Relaxed structures from a DFT study of gaseous Y(OH)3; name: trihydroxoyttrium

They can include metastable forms and fragments. An ion may have rearranged or come apart. Learned potentials proposed many of the starting structures.

The neutral form of Y(OH)3 (3 H, 3 O and 1 Y atoms, singlet), relaxed in ωB97X-D3(BJ):
7
pbc="F F F"
Y 0 -0.003 -0.001
O -0.653 0.621 -1.826
H -0.96 0.917 -2.678
O 1.748 0.721 0.754
H 2.567 1.058 1.104
O -1.096 -1.345 1.071
H -1.607 -1.97 1.575

The cation of Y(OH)3 (3 H, 3 O and 1 Y atoms, charge +1, doublet), relaxed in ωB97X-D3(BJ):
7
pbc="F F F"
Y -0.731 0.777 -0.256
O -0.377 0.41 -2.139
H -0.1 0.121 -3.009
O 0.844 0.744 1.132
H 1.587 0.355 1.607
O -0.788 -0.81 1.117
H -0.435 -1.597 1.548
